Relaxed crystal structures

Sr2CoPdO4 (P4/mmm), relaxed in r2SCAN+U:
{"group": "P4/mmm", "cell": {"a": 3.918, "c": 9.025}, "sites": [["Sr", "2g", 0, 0, 0.3051], ["Co", "1c", 0.5, 0.5, 0], ["Pd", "1d", 0.5, 0.5, 0.5], ["O", "2e", 0, 0.5, 0.5], ["O", "2h", 0.5, 0.5, 0.1922]]}

Sr2CoPdO4 (P2/m), relaxed in r2SCAN+U:
{"group": "P2/m", "cell": {"a": 4.033, "b": 3.442, "c": 7.955, "beta": 90.56}, "sites": [["Sr", "2m", 0.4923, 0, 0.2528], ["Co", "1b", 0, 0.5, 0], ["Pd", "1f", 0, 0.5, 0.5], ["O", "1e", 0.5, 0.5, 0], ["O", "1h", 0.5, 0.5, 0.5], ["O", "2n", 0.0064, 0.5, 0.7563]]}

Sr2CoPdO4 (Pc), relaxed in r2SCAN+U:
{"group": "Pc", "cell": {"a": 3.509, "b": 81.037, "c": 5.318, "beta": 131.26}, "sites": [["Sr", "2a", 0.0001, 0.0163, 0], ["Sr", "2a", 0, 0.0629, 0], ["Sr", "2a", 0.0115, 0.1421, 0.5], ["Sr", "2a", 0.0116, 0.0954, 0.5], ["Sr", "2a", 0.0116, 0.1746, 0], ["Sr", "2a", 0.0116, 0.2213, 0], ["Sr", "2a", 0.0116, 0.2538, 0.5], ["Sr", "2a", 0.0117, 0.3005, 0.5], ["Sr", "2a", 0.0119, 0.333, 0.9998], ["Sr", "2a", 0.0228, 0.3797, 0.0102], ["Co", "2a", 0.0748, 0.4481, 0.5725], ["Co", "2a", 0.0759, 0.4278, 0.0739], ["Co", "2a", 0.0763, 0.469, 0.0738], ["Co", "2a", 0.0758, 0.4896, 0.5733], ["Co", "2a", 0.0851, 0.4068, 0.5798], ["Pd", "2a", 0.0173, 0.0396, 0.5], ["Pd", "2a", 0.9931, 0.1979, 0.5], ["Pd", "2a", 0.9931, 0.2771, 1], ["Pd", "2a", 0.9927, 0.3562, 0.4993], ["Pd", "2a", 0.9943, 0.1188, 0], ["O", "2a", 0.0007, 0.0934, 0], ["O", "2a", 0.0008, 0.3818, 0.4968], ["O", "2a", 0.0109, 0.0649, 0.5], ["O", "2a", 0.0128, 0.0142, 0.5], ["O", "2a", 0.4775, 0.0396, 0], ["O", "2a", 0.5341, 0.1188, 0.5], ["O", "2a", 0.5352, 0.1979, 1], ["O", "2a", 0.5353, 0.2771, 0.5], ["O", "2a", 0.536, 0.3562, 0.9995], ["O", "2a", 0.8068, 0.4077, 0.8048], ["O", "2a", 0.8127, 0.4485, 0.8103], ["O", "2a", 0.8143, 0.4689, 0.3118], ["O", "2a", 0.8138, 0.4897, 0.8112], ["O", "2a", 0.8154, 0.4272, 0.3133], ["O", "2a", 0.9985, 0.331, 0.5003], ["O", "2a", 0.9987, 0.1441, 0], ["O", "2a", 0.9987, 0.1726, 0.5], ["O", "2a", 0.9986, 0.2233, 0.5], ["O", "2a", 0.9986, 0.2518, 1], ["O", "2a", 0.9988, 0.3025, 1]]}
